Relaxed structures: CaLa2Si2

In CaLa2Si2, one Si atom in 12 was replaced by Zn, Ga or Ge. All runs used one cell of 30 atoms, in which the atoms and the lattice relaxed.

CaLa2Si2 (P4/mbm), relaxed in SG4 (VASP):
{"group": "P4/mbm", "cell": {"a": 7.725, "c": 4.435}, "sites": [["Ca", "2a", 0, 0, 0], ["La", "4h", 0.1781, 0.6781, 0.5], ["Si", "4g", 0.1104, 0.3896, 0]]}

CaLa2Si2 (P4/mbm), relaxed in HSE06 (our DFT code):
{"group": "P4/mbm", "cell": {"a": 7.815, "c": 4.509}, "sites": [["Ca", "2a", 0, 0, 0], ["La", "4h", 0.1779, 0.6779, 0.5], ["Si", "4g", 0.1096, 0.3904, 0]]}

Zn substituting for Si in CaLa2Si2 (P4/mbm), 1 in 12, relaxed in r2SCAN (our DFT code):
{"group": "Amm2", "cell": {"a": 13.547, "b": 11.055, "c": 11.154}, "sites": [["Ca", "4d", 0, 0.2462, 0.2475], ["Ca", "8f", 0.3337, 0.2499, 0.7503], ["La", "2b", 0.5, 0, 0.3208], ["La", "2b", 0.5, 0, 0.6785], ["La", "4c", 0.1659, 0, 0.3231], ["La", "4c", 0.1674, 0, 0.674], ["La", "4e", 0.5, 0.1781, 0.9994], ["La", "8f", 0.1684, 0.1808, 0.0017], ["Si", "2a", 0, 0, 0.114], ["Si", "4c", 0.331, 0, 0.8912], ["Si", "4c", 0.3333, 0, 0.1087], ["Si", "4d", 0, 0.1096, 0.4997], ["Si", "8f", 0.3342, 0.1092, 0.5002], ["Zn", "2a", 0, 0, 0.8908]]}

Zn substituting for Si in CaLa2Si2 (P4/mbm), 1 in 12, relaxed in PBEsol (our DFT code):
{"group": "Amm2", "cell": {"a": 13.27, "b": 10.917, "c": 11.021}, "sites": [["Ca", "4d", 0, 0.2461, 0.2476], ["Ca", "8f", 0.3337, 0.2498, 0.7503], ["La", "2b", 0.5, 0, 0.3204], ["La", "2b", 0.5, 0, 0.6786], ["La", "4c", 0.1665, 0, 0.3234], ["La", "4c", 0.1682, 0, 0.6735], ["La", "4e", 0.5, 0.178, 0.9991], ["La", "8f", 0.1682, 0.181, 0.002], ["Si", "2a", 0, 0, 0.1153], ["Si", "4c", 0.3303, 0, 0.8901], ["Si", "4c", 0.3331, 0, 0.1098], ["Si", "4d", 0, 0.1107, 0.4996], ["Si", "8f", 0.3346, 0.1105, 0.5002], ["Zn", "2a", 0, 0, 0.8897]]}

Zn substituting for Si in CaLa2Si2 (P4/mbm), 1 in 12, relaxed in SG4 (VASP):
{"group": "Amm2", "cell": {"a": 13.23, "b": 10.928, "c": 11.034}, "sites": [["Ca", "4d", 0, 0.2461, 0.2475], ["Ca", "8f", 0.3338, 0.2498, 0.7504], ["La", "2b", 0.5, 0, 0.3206], ["La", "2b", 0.5, 0, 0.6784], ["La", "4c", 0.1666, 0, 0.3236], ["La", "4c", 0.1684, 0, 0.6731], ["La", "4e", 0.5, 0.1779, 0.9992], ["La", "8f", 0.1684, 0.181, 0.002], ["Si", "2a", 0, 0, 0.1153], ["Si", "4c", 0.3303, 0, 0.8903], ["Si", "4c", 0.3332, 0, 0.1097], ["Si", "4d", 0, 0.1106, 0.4996], ["Si", "8f", 0.3347, 0.1104, 0.5001], ["Zn", "2a", 0, 0, 0.8898]]}

Zn substituting for Si in CaLa2Si2 (P4/mbm), 1 in 12, relaxed in r2SCAN+SOC (our DFT code):
{"group": "Amm2", "cell": {"a": 13.54, "b": 11.054, "c": 11.155}, "sites": [["Ca", "4d", 0, 0.2462, 0.2475], ["Ca", "8f", 0.3337, 0.2498, 0.7503], ["La", "2b", 0.5, 0, 0.3208], ["La", "2b", 0.5, 0, 0.6785], ["La", "4c", 0.1659, 0, 0.3231], ["La", "4c", 0.1673, 0, 0.674], ["La", "4e", 0.5, 0.1781, 0.9994], ["La", "8f", 0.1684, 0.1808, 0.0017], ["Si", "2a", 0, 0, 0.114], ["Si", "4c", 0.331, 0, 0.8912], ["Si", "4c", 0.3333, 0, 0.1087], ["Si", "4d", 0, 0.1096, 0.4997], ["Si", "8f", 0.3342, 0.1092, 0.5002], ["Zn", "2a", 0, 0, 0.8908]]}

Zn substituting for Si in CaLa2Si2 (P4/mbm), 1 in 12, relaxed in HSE06 (our DFT code):
{"group": "Amm2", "cell": {"a": 13.468, "b": 11.053, "c": 11.175}, "sites": [["Ca", "4d", 0, 0.2455, 0.2464], ["Ca", "8f", 0.3343, 0.25, 0.2505], ["La", "2b", 0.5, 0, 0.3215], ["La", "2b", 0.5, 0, 0.6782], ["La", "4c", 0.1661, 0, 0.3241], ["La", "4c", 0.1682, 0, 0.6723], ["La", "4e", 0.5, 0.1778, 0.9995], ["La", "8f", 0.1702, 0.1812, 0.0022], ["Si", "2a", 0, 0, 0.1141], ["Si", "4c", 0.3306, 0, 0.8912], ["Si", "4c", 0.3334, 0, 0.109], ["Si", "4d", 0, 0.1101, 0.4998], ["Si", "8f", 0.3344, 0.1094, 0.5001], ["Zn", "2a", 0, 0, 0.8904]]}

Ga substituting for Si in CaLa2Si2 (P4/mbm), 1 in 12, relaxed in r2SCAN (our DFT code):
{"group": "Amm2", "cell": {"a": 13.604, "b": 11.07, "c": 11.099}, "sites": [["Ca", "4d", 0, 0.2481, 0.2494], ["Ca", "8f", 0.3335, 0.2499, 0.2499], ["Ga", "2a", 0, 0, 0.8876], ["La", "2b", 0.5, 0, 0.3215], ["La", "2b", 0.5, 0, 0.6785], ["La", "4c", 0.1661, 0, 0.3226], ["La", "4c", 0.1666, 0, 0.6769], ["La", "4e", 0.5, 0.1781, 0.9997], ["La", "8f", 0.1669, 0.1787, 0.0005], ["Si", "2a", 0, 0, 0.1138], ["Si", "4c", 0.3332, 0, 0.891], ["Si", "4c", 0.3337, 0, 0.1092], ["Si", "4d", 0, 0.1093, 0.5], ["Si", "8f", 0.334, 0.1092, 0.5]]}

Ga substituting for Si in CaLa2Si2 (P4/mbm), 1 in 12, relaxed in PBEsol (our DFT code):
{"group": "Amm2", "cell": {"a": 13.299, "b": 10.945, "c": 10.977}, "sites": [["Ca", "4d", 0, 0.2476, 0.2491], ["Ca", "8f", 0.3335, 0.2499, 0.7501], ["Ga", "2a", 0, 0, 0.8869], ["La", "2b", 0.5, 0, 0.3208], ["La", "2b", 0.5, 0, 0.6787], ["La", "4c", 0.1667, 0, 0.3227], ["La", "4c", 0.1674, 0, 0.6758], ["La", "4e", 0.5, 0.1783, 0.9996], ["La", "8f", 0.1673, 0.1799, 0.001], ["Si", "2a", 0, 0, 0.1146], ["Si", "4c", 0.3323, 0, 0.8901], ["Si", "4c", 0.3335, 0, 0.1103], ["Si", "4d", 0, 0.1104, 0.4998], ["Si", "8f", 0.3343, 0.1104, 0.5001]]}

Ga substituting for Si in CaLa2Si2 (P4/mbm), 1 in 12, relaxed in SG4 (VASP):
{"group": "Amm2", "cell": {"a": 13.253, "b": 10.96, "c": 10.99}, "sites": [["Ca", "4d", 0, 0.2475, 0.2491], ["Ca", "8f", 0.3336, 0.2499, 0.7501], ["Ga", "2a", 0, 0, 0.8871], ["La", "2b", 0.5, 0, 0.321], ["La", "2b", 0.5, 0, 0.6786], ["La", "4c", 0.1669, 0, 0.3228], ["La", "4c", 0.1676, 0, 0.6754], ["La", "4e", 0.5, 0.1782, 0.9997], ["La", "8f", 0.1675, 0.1802, 0.0011], ["Si", "2a", 0, 0, 0.1144], ["Si", "4c", 0.3322, 0, 0.8903], ["Si", "4c", 0.3334, 0, 0.1101], ["Si", "4d", 0, 0.1102, 0.4997], ["Si", "8f", 0.3343, 0.1102, 0.5001]]}

Ga substituting for Si in CaLa2Si2 (P4/mbm), 1 in 12, relaxed in r2SCAN+SOC (our DFT code):
{"group": "Amm2", "cell": {"a": 13.599, "b": 11.07, "c": 11.099}, "sites": [["Ca", "4d", 0, 0.2481, 0.2494], ["Ca", "8f", 0.3335, 0.2499, 0.2499], ["Ga", "2a", 0, 0, 0.8876], ["La", "2b", 0.5, 0, 0.3215], ["La", "2b", 0.5, 0, 0.6785], ["La", "4c", 0.1661, 0, 0.3226], ["La", "4c", 0.1666, 0, 0.6769], ["La", "4e", 0.5, 0.1781, 0.9997], ["La", "8f", 0.1669, 0.1787, 0.0005], ["Si", "2a", 0, 0, 0.1138], ["Si", "4c", 0.3332, 0, 0.8909], ["Si", "4c", 0.3337, 0, 0.1092], ["Si", "4d", 0, 0.1093, 0.5], ["Si", "8f", 0.334, 0.1092, 0.5]]}

Ga substituting for Si in CaLa2Si2 (P4/mbm), 1 in 12, relaxed in HSE06 (our DFT code):
{"group": "Amm2", "cell": {"a": 13.526, "b": 11.073, "c": 11.103}, "sites": [["Ca", "4d", 0, 0.2478, 0.2493], ["Ca", "8f", 0.3337, 0.2498, 0.2499], ["Ga", "2a", 0, 0, 0.8873], ["La", "2b", 0.5, 0, 0.322], ["La", "2b", 0.5, 0, 0.6783], ["La", "4c", 0.1662, 0, 0.323], ["La", "4c", 0.1668, 0, 0.6762], ["La", "4e", 0.5, 0.1777, 0.9997], ["La", "8f", 0.1672, 0.1788, 0.0005], ["Si", "2a", 0, 0, 0.1144], ["Si", "4c", 0.3332, 0, 0.8907], ["Si", "4c", 0.3336, 0, 0.1094], ["Si", "4d", 0, 0.1095, 0.5], ["Si", "8f", 0.3341, 0.1094, 0.4999]]}

Ge substituting for Si in CaLa2Si2 (P4/mbm), 1 in 12, relaxed in r2SCAN (our DFT code):
{"group": "Amm2", "cell": {"a": 13.609, "b": 11.057, "c": 11.068}, "sites": [["Ca", "4d", 0, 0.2494, 0.2498], ["Ca", "8f", 0.3335, 0.2499, 0.7502], ["Ge", "2a", 0, 0, 0.8874], ["La", "2b", 0.5, 0, 0.3218], ["La", "2b", 0.5, 0, 0.6783], ["La", "4c", 0.1668, 0, 0.3219], ["La", "4c", 0.1672, 0, 0.6776], ["La", "4e", 0.5, 0.1782, 0.0001], ["La", "8f", 0.1671, 0.1785, 0.0004], ["Si", "2a", 0, 0, 0.1114], ["Si", "4c", 0.3333, 0, 0.8908], ["Si", "4c", 0.3334, 0, 0.1093], ["Si", "4d", 0, 0.1093, 0.5], ["Si", "8f", 0.3335, 0.1093, 0.5]]}

Ge substituting for Si in CaLa2Si2 (P4/mbm), 1 in 12, relaxed in PBEsol (our DFT code):
{"group": "Amm2", "cell": {"a": 13.347, "b": 10.919, "c": 10.931}, "sites": [["Ca", "4d", 0, 0.2493, 0.2497], ["Ca", "8f", 0.3336, 0.2499, 0.7502], ["Ge", "2a", 0, 0, 0.8863], ["La", "2b", 0.5, 0, 0.3217], ["La", "2b", 0.5, 0, 0.6783], ["La", "4c", 0.1669, 0, 0.322], ["La", "4c", 0.1673, 0, 0.6774], ["La", "4e", 0.5, 0.1782, 0.0001], ["La", "8f", 0.1672, 0.1785, 0.0004], ["Si", "2a", 0, 0, 0.1127], ["Si", "4c", 0.3333, 0, 0.8896], ["Si", "4c", 0.3334, 0, 0.1105], ["Si", "4d", 0, 0.1106, 0.5], ["Si", "8f", 0.3335, 0.1105, 0.5]]}

Ge substituting for Si in CaLa2Si2 (P4/mbm), 1 in 12, relaxed in SG4 (VASP):
{"group": "Amm2", "cell": {"a": 13.312, "b": 10.927, "c": 10.939}, "sites": [["Ca", "4d", 0, 0.2492, 0.2497], ["Ca", "8f", 0.3336, 0.2499, 0.7502], ["Ge", "2a", 0, 0, 0.8865], ["La", "2b", 0.5, 0, 0.3219], ["La", "2b", 0.5, 0, 0.6781], ["La", "4c", 0.1669, 0, 0.3222], ["La", "4c", 0.1673, 0, 0.6772], ["La", "4e", 0.5, 0.1781, 0.0001], ["La", "8f", 0.1672, 0.1784, 0.0004], ["Si", "2a", 0, 0, 0.1126], ["Si", "4c", 0.3333, 0, 0.8898], ["Si", "4c", 0.3334, 0, 0.1104], ["Si", "4d", 0, 0.1104, 0.5], ["Si", "8f", 0.3336, 0.1104, 0.5]]}

Ge substituting for Si in CaLa2Si2 (P4/mbm), 1 in 12, relaxed in r2SCAN+SOC (our DFT code):
{"group": "Amm2", "cell": {"a": 13.605, "b": 11.055, "c": 11.067}, "sites": [["Ca", "4d", 0, 0.2495, 0.2498], ["Ca", "8f", 0.3335, 0.2499, 0.7502], ["Ge", "2a", 0, 0, 0.8874], ["La", "2b", 0.5, 0, 0.3218], ["La", "2b", 0.5, 0, 0.6783], ["La", "4c", 0.1668, 0, 0.3218], ["La", "4c", 0.1672, 0, 0.6776], ["La", "4e", 0.5, 0.1782, 0.0001], ["La", "8f", 0.1671, 0.1785, 0.0004], ["Si", "2a", 0, 0, 0.1115], ["Si", "4c", 0.3333, 0, 0.8908], ["Si", "4c", 0.3334, 0, 0.1093], ["Si", "4d", 0, 0.1093, 0.5], ["Si", "8f", 0.3335, 0.1093, 0.5]]}

Ge substituting for Si in CaLa2Si2 (P4/mbm), 1 in 12, relaxed in HSE06 (our DFT code):
{"group": "Amm2", "cell": {"a": 13.537, "b": 11.053, "c": 11.064}, "sites": [["Ca", "4d", 0, 0.2493, 0.2497], ["Ca", "8f", 0.3335, 0.2499, 0.7502], ["Ge", "2a", 0, 0, 0.8873], ["La", "2b", 0.5, 0, 0.3222], ["La", "2b", 0.5, 0, 0.6779], ["La", "4c", 0.1668, 0, 0.3223], ["La", "4c", 0.1673, 0, 0.677], ["La", "4e", 0.5, 0.1778, 0.0001], ["La", "8f", 0.1672, 0.1781, 0.0004], ["Si", "2a", 0, 0, 0.1119], ["Si", "4c", 0.3333, 0, 0.8906], ["Si", "4c", 0.3334, 0, 0.1096], ["Si", "4d", 0, 0.1096, 0.5], ["Si", "8f", 0.3335, 0.1096, 0.5]]}
